Relaxed surfaces of SrOsO5 (P21/c)

Miller indices refer to the conventional cell with roughly a = 5.1 Å, b = 9.3 Å, c = 8.3 Å, beta = 90.5°. A slab's termination, or an adsorbate's site, needn't be the most stable one. Unless it was free, the lattice is the bulk crystal's, which may come from another functional.

A (010) slab (40 O, 8 Os and 8 Sr atoms), relaxed in r2SCAN+rVV10:
56
Lattice="5.1126 0 0 0.1559 8.1614 0 0 0 37.0499" pbc="T T F"
O 1.427 6.47 8.484
O 3.982 6.262 9.754
Os 2.213 6.287 9.979
O 2.298 4.479 10.126
O 2.397 7.988 10.519
Sr 4.728 4.164 10.963
O 0.998 6.162 11.307
O 0.71 2.016 11.465
Sr 4.645 8.059 11.671
O 3.276 2.221 12.497
O 3.641 5.791 12.58
Os 1.623 2.241 13.025
O 1.085 3.91 12.971
O 1.139 0.534 13.335
O 3.909 7.693 14.114
Os 3.468 5.952 14.35
O 3.877 4.256 14.538
O 1.769 6.019 14.701
O 1.679 2.38 14.805
Sr 0.559 0.094 15.785
O 4.339 6.178 15.92
O 4.296 2.104 16.302
Sr 0.648 4.167 16.422
O 1.668 6.459 17.39
O 1.761 1.919 17.524
O 3.918 0.179 17.717
Os 3.456 1.866 17.892
O 3.931 3.594 18.145
O 1.338 4.568 18.905
Os 1.812 6.295 19.158
O 1.351 7.982 19.333
O 3.507 6.242 19.526
O 3.6 1.703 19.66
Sr 4.621 3.995 20.628
O 0.973 6.058 20.748
O 0.929 1.984 21.13
Sr 4.71 8.068 21.265
O 3.59 5.782 22.245
O 3.499 2.143 22.349
O 1.392 3.905 22.512
Os 1.801 2.209 22.7
O 1.36 0.468 22.936
O 4.129 7.628 23.715
Os 3.646 5.92 24.025
O 4.184 4.251 24.079
O 1.628 2.37 24.47
O 1.992 5.941 24.553
Sr 0.623 0.102 25.379
O 4.559 6.146 25.585
O 4.27 1.999 25.743
Sr 0.54 3.997 26.087
O 2.871 0.174 26.531
O 2.97 3.683 26.924
Os 3.055 1.874 27.071
O 1.286 1.899 27.296
O 3.842 1.691 28.566

A (11-1) slab (60 O, 12 Os and 12 Sr atoms), relaxed in r2SCAN+rVV10 with the first 30 atoms held:
84
Lattice="9.7142 0 0 -2.7728 10.601 0 0 0 27.1875" pbc="T T F"
O 2.552 3.332 11.627
O 7.163 5.529 11.634
O 3.972 8.543 12.298
O 2.159 6.95 12.407
Sr -0.385 7.132 12.359
O 6.022 10.471 12.442
O 5.139 3.534 12.718
O 4.085 1.397 12.975
O 0.502 4.733 12.958
O -1.105 9.527 13.025
Sr 6.629 1.485 13.142
Os 3.428 3.081 13.105
O 6.836 7.844 13.09
O -0.592 2.504 13.179
Os 2.816 8.176 13.567
Os 6.898 9.545 13.62
O 3.365 4.616 14.009
Sr 5.858 5.635 14.045
Os -0.655 4.039 14.083
O 2.879 9.877 14.097
O 2.271 2.387 14.229
O -1.312 5.723 14.212
O 1.105 8.194 14.162
O 7.348 3.587 14.469
O 3.692 7.25 14.746
O 0.614 0.171 14.781
Sr 0.385 10.589 14.828
O 5.742 9.178 14.89
O 5.324 1.591 15.554
O 0.221 3.788 15.561
O 0.332 5.291 7.48
O -0.713 9.481 8.17
O 5.99 1.903 8.58
O 1.688 9.51 8.709
Sr 6.703 9.342 8.891
O 1.664 3.372 9.037
Os 0.944 5.056 9.046
O 2.724 5.542 8.982
O 8.67 1.108 9.061
O 6.394 4.86 9.118
O 5.318 7.342 9.233
O 4.28 9.912 9.155
O 3.443 1.174 9.535
Sr 4.082 3.582 9.545
Os 0.236 10.087 9.537
Os 6.959 1.012 9.689
O 0.712 6.605 9.889
O -0.356 4.363 10.01
O 7.596 7.376 10.116
Sr 2.962 7.793 10.092
Os 6.277 6.163 10.246
O -1.396 10.478 10.332
Sr 0.373 2.11 10.841
O 5.829 0.477 10.934
O 7.541 2.207 10.904
O 0.675 9.147 10.962
O 4.757 5.874 11.134
O 7.73 1.246 16.054
O -0.675 8.574 16.226
O 4.946 4.913 16.284
Sr 2.4 5.01 16.346
O 6.658 6.643 16.254
Os 6.21 0.957 16.941
O 1.396 7.243 16.855
Sr 6.752 9.928 17.096
O 2.119 10.345 17.071
O 3.128 2.757 17.178
O 2.061 0.515 17.298
Os 5.528 6.108 17.499
Sr 8.405 3.538 17.642
O -0.67 5.946 17.653
Os -0.236 7.634 17.651
O 5.435 7.809 18.032
O 4.396 10.379 17.955
Os 1.829 2.064 18.142
O 6.093 2.26 18.069
O 3.817 6.012 18.127
O 0.049 1.578 18.205
O 1.109 3.749 18.151
Sr 3.012 8.379 18.296
O -1.688 8.211 18.479
O 6.497 5.218 18.608
O 0.713 8.24 19.017
O 2.441 1.83 19.707

A (10-1) slab (60 O, 12 Os and 12 Sr atoms), relaxed in r2SCAN+rVV10 with the first 30 atoms held:
84
Lattice="9.6918 0 0 0 9.7142 0 0 0 29.5496" pbc="T T F"
O 8.877 2.969 12.645
O 4.031 7.443 12.609
O 0.379 8.046 12.911
Sr 7.612 7.327 13.273
O 5.851 9.493 13.259
Os 0.636 0.043 13.448
O 7.464 4.783 13.39
O 8.559 0.106 13.653
O 1.133 4.063 13.749
Os 9.056 4.125 13.954
O 2.228 9.1 14.012
O 3.84 4.39 14.143
Sr 2.08 6.556 14.129
O 9.313 5.837 14.491
O 0.815 1.199 14.757
O 5.661 6.44 14.793
O 4.467 1.803 15.059
Sr 6.926 1.083 15.42
O 8.686 3.249 15.407
O 7.074 8.253 15.538
Os 4.21 3.514 15.596
O 5.979 3.576 15.8
O 3.713 7.534 15.897
Os 5.482 7.596 16.102
O 2.618 2.857 16.16
Sr 2.766 0.313 16.277
O 1.006 7.861 16.291
O 5.225 9.307 16.639
O 8.877 0.196 16.94
O 4.031 4.67 16.905
O 1.004 3.205 7.546
O 7.832 7.63 8.426
O 0.377 0.708 8.64
O 8.107 5.247 9.036
O 0.779 6.685 9.034
Os 0.692 2.489 9.051
Sr 7.708 0.24 9.164
O 8.613 2.559 9.315
Os 8.836 6.748 9.59
O 2.255 1.81 9.671
O 3.77 7.214 9.876
Sr 1.755 8.977 10.077
O 0.896 3.775 10.234
O 9.024 8.392 10.449
O 6.423 1.616 10.7
O 5.971 9.01 10.728
O 4.493 4.57 10.793
Sr 7.069 4.003 11.028
O 8.698 6.099 11.254
Os 4.188 6.297 11.28
O 3.666 0.319 11.398
O 5.96 6.394 11.44
Os 5.341 0.575 11.784
O 2.587 5.641 11.835
Sr 2.704 3.129 11.872
O 1.003 0.905 11.979
O 5.055 2.165 12.54
O 0.209 5.474 17.009
O 5.849 6.734 17.571
O 7.433 1.999 17.715
Sr 7.55 4.511 17.678
Os 0.496 7.064 17.765
O 1.114 1.245 18.11
O 8.512 7.321 18.152
Os 9.034 1.342 18.27
O 3.852 1.541 18.296
Sr 2.223 3.636 18.522
O 9.339 3.069 18.757
O 1.578 6.023 18.85
O 1.125 8.344 18.822
O 4.178 8.961 19.1
O 5.742 3.864 19.316
Sr 6.601 8.377 19.472
O 8.616 0.425 19.674
O 7.101 5.829 19.878
Os 3.991 0.891 19.96
O 3.767 5.08 20.235
Sr 2.862 7.399 20.386
O 5.625 0.954 20.516
O 3.261 2.392 20.514
Os 5.538 5.151 20.499
O 5.223 6.932 20.91
O 2.986 0.01 21.123
O 5.85 4.434 22.004

A (11-1) slab (100 O, 20 Os and 20 Sr atoms), relaxed in r2SCAN+rVV10 with the first 54 atoms held:
140
Lattice="9.7142 0 0 -2.7728 10.601 0 0 0 35.0414" pbc="T T F"
O 3.365 4.616 14.009
Sr 5.858 5.635 14.045
Os -0.655 4.039 14.083
O 2.879 9.877 14.097
O 2.271 2.387 14.229
O -1.312 5.723 14.212
O 1.105 8.194 14.162
O 7.348 3.587 14.469
O 3.692 7.25 14.746
O 0.614 0.171 14.781
Sr 0.385 10.589 14.828
O 5.742 9.178 14.89
O 5.324 1.591 15.554
O 0.221 3.788 15.561
O 6.745 6.803 16.225
O 4.932 5.209 16.334
Sr 2.388 5.392 16.286
O -0.919 8.731 16.369
O 7.912 1.793 16.645
O 3.274 2.993 16.885
O 4.085 10.258 16.902
Os 6.2 1.34 17.032
O -0.106 6.104 17.017
O 1.668 7.787 16.952
O 2.181 0.764 17.106
Sr 6.629 10.345 17.069
Os 5.589 6.436 17.494
Os -0.043 7.804 17.547
O 6.138 2.875 17.936
Os 2.118 2.299 18.01
Sr 8.631 3.895 17.972
O 5.651 8.136 18.024
O 1.461 3.983 18.139
O 3.878 6.453 18.089
O 5.044 0.647 18.156
O 0.407 1.846 18.396
O 6.465 5.51 18.673
O 0.614 9.031 18.708
O -1.199 7.437 18.817
Sr 3.158 8.848 18.755
O 2.994 2.048 19.488
O 5.324 10.452 19.481
Sr 5.16 3.651 20.213
O -0.196 5.062 20.152
O 7.704 3.469 20.261
O 1.854 6.99 20.296
O 0.97 0.053 20.572
O 6.047 1.252 20.812
O 6.858 8.517 20.829
O 2.667 4.363 20.944
O 4.441 6.046 20.879
Sr -0.313 8.605 20.996
O 2.181 9.625 21.033
Os 6.2 10.201 20.959
O 0.535 5.329 7.401
O -0.725 9.461 8.282
O 6.065 1.922 8.613
O 1.71 9.518 8.726
O 1.722 3.4 9.049
Os 1.034 5.092 9.006
O 2.824 5.558 9.065
Sr 6.744 9.348 9.14
O 8.732 1.121 9.184
O 4.322 9.94 9.212
O 6.382 4.84 9.265
O 5.39 7.324 9.436
O 3.51 1.19 9.493
Sr 4.131 3.557 9.58
Os 0.28 10.114 9.58
Os 7.003 1.043 9.754
O 0.769 6.652 9.822
O -0.337 4.429 9.887
Sr 3.002 7.845 10.104
O 7.675 7.32 10.275
Os 6.339 6.116 10.426
O -1.299 10.582 10.435
Sr 0.373 2.238 10.927
O 5.858 0.508 10.983
O 7.543 2.264 10.965
O 0.737 9.178 11.006
O 4.863 5.89 11.378
O 2.622 3.315 11.621
O 7.284 5.386 11.741
Sr -0.392 7.107 12.233
O 3.989 8.594 12.317
O 2.172 6.989 12.366
O 6.073 10.496 12.406
O 5.158 3.514 12.715
O 0.449 4.655 12.853
O 4.113 1.391 13.024
O 6.732 7.859 13.025
Os 3.454 3.071 13.133
O -1.107 9.426 13.098
Sr 6.683 1.454 13.225
O -0.583 2.443 13.282
Os 2.808 8.175 13.565
Os 6.892 9.543 13.611
Os 8.368 4.698 21.43
Os 2.737 6.065 21.476
O 8.901 1.196 21.759
Sr 1.636 2.185 21.817
Os 4.864 0.569 21.908
O 6.653 4.814 21.943
O 4.205 2.249 22.018
O -1.186 6.381 22.017
O 5.097 9.585 22.189
O 3.16 0.126 22.327
O -0.527 3.744 22.636
O 1.556 5.646 22.724
O 3.374 7.252 22.676
Sr 5.938 7.133 22.809
O -1.738 8.854 23.301
O 5.697 0.325 23.421
O 0.682 8.35 23.663
O 4.808 5.062 24.036
O 0.775 1.376 24.077
Sr 7.945 1.401 24.115
O 2.461 3.131 24.058
O 6.845 3.658 24.607
Os -0.793 8.124 24.615
O 7.585 6.921 24.767
Sr 2.543 6.395 24.938
O 4.777 7.588 25.219
O 5.883 9.811 25.155
Os 1.315 2.596 25.287
Sr 4.187 0.082 25.461
O 4.809 2.449 25.548
Os 5.266 4.126 25.462
O 0.156 6.916 25.606
O 1.223 4.3 25.829
O -0.836 9.401 25.777
O -0.414 2.519 25.858
Sr -1.199 4.892 25.902
O 6.597 0.239 25.992
O 2.722 8.683 25.977
Os 4.512 9.148 26.036
O 3.835 4.722 26.316
O 2.254 1.718 26.429
O 6.27 4.779 26.759
O 5.01 8.912 27.64
